Relaxed surfaces of K3TaTe4 (Pnma)

Miller indices refer to the conventional cell with roughly a = 10.2 Å, b = 11.8 Å, c = 10.2 Å. A slab's termination, or an adsorbate's site, needn't be the most stable one. Unless it was free, the lattice is the bulk crystal's, which may come from another functional.

A (212) slab (60 K, 20 Ta and 80 Te atoms), relaxed in r2SCAN+rVV10 with the first 62 atoms held:
160
Lattice="14.4724 0 0 -7.2525 24.6523 0 0 0 37.6238" pbc="T T F"
Te 2.768 10.131 15.83
Ta 1.924 16.284 15.798
Te 8.014 18.533 15.79
K 8.931 7.645 15.872
K 7.013 4.023 16.009
Ta 9.424 16.362 16.051
K -5.71 22.526 16.055
K -1.809 13.92 16.237
Te 5.59 0.228 16.388
Te 1.533 18.755 16.513
Te 2.956 22.66 16.492
Te 6.891 10.425 16.788
K 2.47 1.786 16.862
Te 11.201 10.483 16.977
Te 13.581 0.45 17.112
Te 8.014 14.419 17.053
Te 10.394 4.385 17.188
K 4.652 13.082 17.303
Te 0.231 4.443 17.377
Te -3.086 16.86 17.673
Te -1.663 20.765 17.652
Te 1.533 14.641 17.777
K 8.931 0.948 17.928
K 5.58 16.994 18.111
Ta 4.918 23.159 18.114
K 0.109 10.845 18.156
Te 4.355 4.737 18.335
K -1.809 7.223 18.293
Te 6.328 20.988 18.375
Ta -2.054 23.236 18.367
K 4.652 8.515 18.705
K -4.782 19.741 18.918
Te 8.014 7.269 19.249
Ta 1.924 5.02 19.256
K 1.679 21.033 19.331
Te -4.485 23.519 19.289
Ta 9.424 5.098 19.51
K 8.762 11.262 19.513
K -0.239 17.411 19.468
K 12.664 2.656 19.696
Te -1.663 13.616 19.847
Te 1.533 7.491 19.972
Te 2.956 11.396 19.951
Te -0.361 23.813 20.247
K 9.69 15.174 20.321
Te 3.949 23.872 20.436
Te 8.014 3.154 20.512
Te 6.328 13.838 20.57
Te 3.141 17.773 20.647
K 4.652 1.818 20.762
Te 7.451 17.831 20.836
Te 11.386 5.596 21.132
Te -1.663 9.501 21.11
Te 1.533 3.377 21.235
K 1.679 14.336 21.387
K 5.58 5.73 21.569
Ta 4.918 11.894 21.573
K 7.329 24.234 21.615
Te 6.328 9.723 21.834
Ta -2.054 11.972 21.826
Te -2.898 18.125 21.794
K 5.411 20.611 21.752
K 7.186 20.211 8.162
K 1.573 20.511 9.419
Te 5.285 22.824 9.367
Te -4.266 20.55 9.517
Te -0.805 22.965 10.113
Te 7.584 2.544 10.23
Te 3.197 2.194 10.376
Te 5.161 18.684 10.514
K 2.4 24.467 10.495
K -5.615 23.64 10.954
Ta -2.261 21.053 11.11
Te -0.817 18.904 11.396
Ta 5.051 21.159 11.371
Te 11.631 2.742 11.458
K 5.393 4.837 11.489
K 7.408 8.611 11.752
K 11.923 6.322 11.907
Ta 9.16 3.045 12.226
Te 0.941 5.293 12.276
K 8.911 18.745 12.394
K 5.5 0.588 12.636
Ta 2.193 3.007 12.614
K 2.387 18.012 12.562
Te 2.765 21.549 12.555
Te 5.529 11.358 12.812
K 1.462 8.809 12.854
Te 10.373 9.544 12.858
Te 8.725 5.503 13.046
Te 6.906 21.619 13.127
Te -3.248 21.772 13.43
Te 0.745 1.103 13.653
Te -4.065 15.648 13.749
K 2.596 13.085 13.791
Te -0.54 11.554 13.871
Te 0.245 15.668 13.903
K 4.7 24.422 13.92
Te 8.721 1.282 14.125
Te 4.148 3.42 14.292
Te 5.484 7.312 14.281
K 8.77 12.404 14.356
K 12.88 3.646 14.647
Ta -2.248 9.787 14.675
K 0.03 22.163 14.743
K -1.823 18.446 14.779
Te -1.065 7.473 14.936
Ta 5.188 9.828 14.912
Te 4.373 16.02 14.888
K 4.737 19.824 15.327
K 2.432 6.267 15.525
K -2.562 21.99 22.099
K 9.605 8.432 22.297
Te 9.97 12.236 22.736
Ta -5.318 18.428 22.712
Te 0.935 20.783 22.688
K 1.693 9.811 22.845
K -0.16 6.094 22.88
Ta 2.118 18.47 22.949
K 1.462 24.611 22.977
Te 2.974 0.184 23.332
K 5.572 15.853 23.268
Te -5.615 20.945 23.343
Te 12.874 2.323 23.498
K 9.642 3.835 23.704
Te -0.375 12.589 23.721
K -2.727 15.172 23.833
Te 0.41 16.702 23.752
Te 3.935 12.609 23.875
Te 6.377 2.501 23.971
Te 3.118 6.485 24.194
Te 7.436 6.638 24.497
Te 5.618 22.753 24.577
Te 8.813 16.899 24.811
Te 3.97 18.713 24.765
K -1.592 19.447 24.77
Ta 4.93 0.597 25.01
K 1.623 3.016 24.988
Te 11.578 6.707 25.069
K -2.517 10.245 25.061
K 5.432 9.512 25.23
Te -1.071 22.964 25.348
Ta 12.435 0.559 25.398
K 2.419 21.934 25.717
K 6.935 19.645 25.872
K -5.523 23.419 26.135
Te 9.963 0.862 26.166
Te 0.687 9.352 26.228
Ta 9.291 7.097 26.253
Ta 2.131 7.204 26.514
K 5.485 4.616 26.669
K 11.942 3.79 27.128
Te 9.182 9.573 27.11
Te 3.926 1.41 27.248
Te 14.01 1.06 27.394
Te 0.675 5.292 27.511
Te 4.136 7.707 28.107
K -1.703 7.745 28.205
Te 9.057 5.432 28.257
K 7.156 8.045 29.462

A (101) slab (24 K, 8 Ta and 32 Te atoms), relaxed in r2SCAN+rVV10 with the first 38 atoms held:
64
Lattice="11.7832 0 0 0 14.4724 0 0 0 33.2134" pbc="T T F"
Te 2.946 3.174 12.194
Te 2.946 7.483 12.392
Te 8.837 10.02 12.583
Te 2.946 11.607 13.394
Te 8.837 14.144 13.585
Te 8.837 3.981 13.783
K 0.557 5.444 14.084
K 5.335 5.444 14.084
Ta 2.946 9.176 14.358
Ta 2.946 2.204 14.623
K 6.449 11.905 14.857
K 11.226 11.905 14.857
Te 0.794 0.794 15.011
Te 5.098 0.794 15.011
K 8.837 7.362 15.016
Te 0.794 8.785 15.768
Te 5.098 8.785 15.768
Te 2.946 4.167 16.32
K 8.837 1.542 16.436
K 2.946 12.833 16.778
Te 8.837 10.208 16.893
Te 6.685 5.59 17.446
Te 10.989 5.59 17.446
K 2.946 7.013 18.197
Te 6.685 13.581 18.202
Te 10.989 13.581 18.202
K 0.557 2.47 18.356
K 5.335 2.47 18.356
Ta 8.837 12.171 18.59
Ta 8.837 5.199 18.855
K 6.449 8.931 19.129
K 11.226 8.931 19.129
Te 2.946 10.394 19.43
Te 2.946 0.231 19.628
Te 8.837 2.768 19.819
Te 2.946 4.355 20.63
Te 8.837 6.891 20.821
Te 8.837 11.201 21.019
K 8.837 0.044 8.204
K 8.837 8.643 9.424
Te 8.837 3.022 9.635
Te 6.668 12.722 10.164
Te 11.007 12.722 10.164
Te 6.713 6.44 10.994
Te 10.962 6.44 10.994
Ta 8.837 4.979 11.358
K 0.437 9.716 11.633
K 5.455 9.716 11.633
Ta 8.837 12.446 11.611
K 6.298 1.662 11.87
K 11.377 1.662 11.87
K 0.406 12.712 21.344
K 5.485 12.712 21.344
Ta 2.946 1.929 21.602
K 6.328 4.659 21.581
K 11.347 4.659 21.581
Ta 2.946 9.396 21.855
Te 0.822 7.935 22.219
Te 5.07 7.935 22.219
Te 0.776 1.653 23.049
Te 5.116 1.653 23.049
Te 2.946 11.353 23.579
K 2.946 5.732 23.789
K 2.946 14.331 25.009
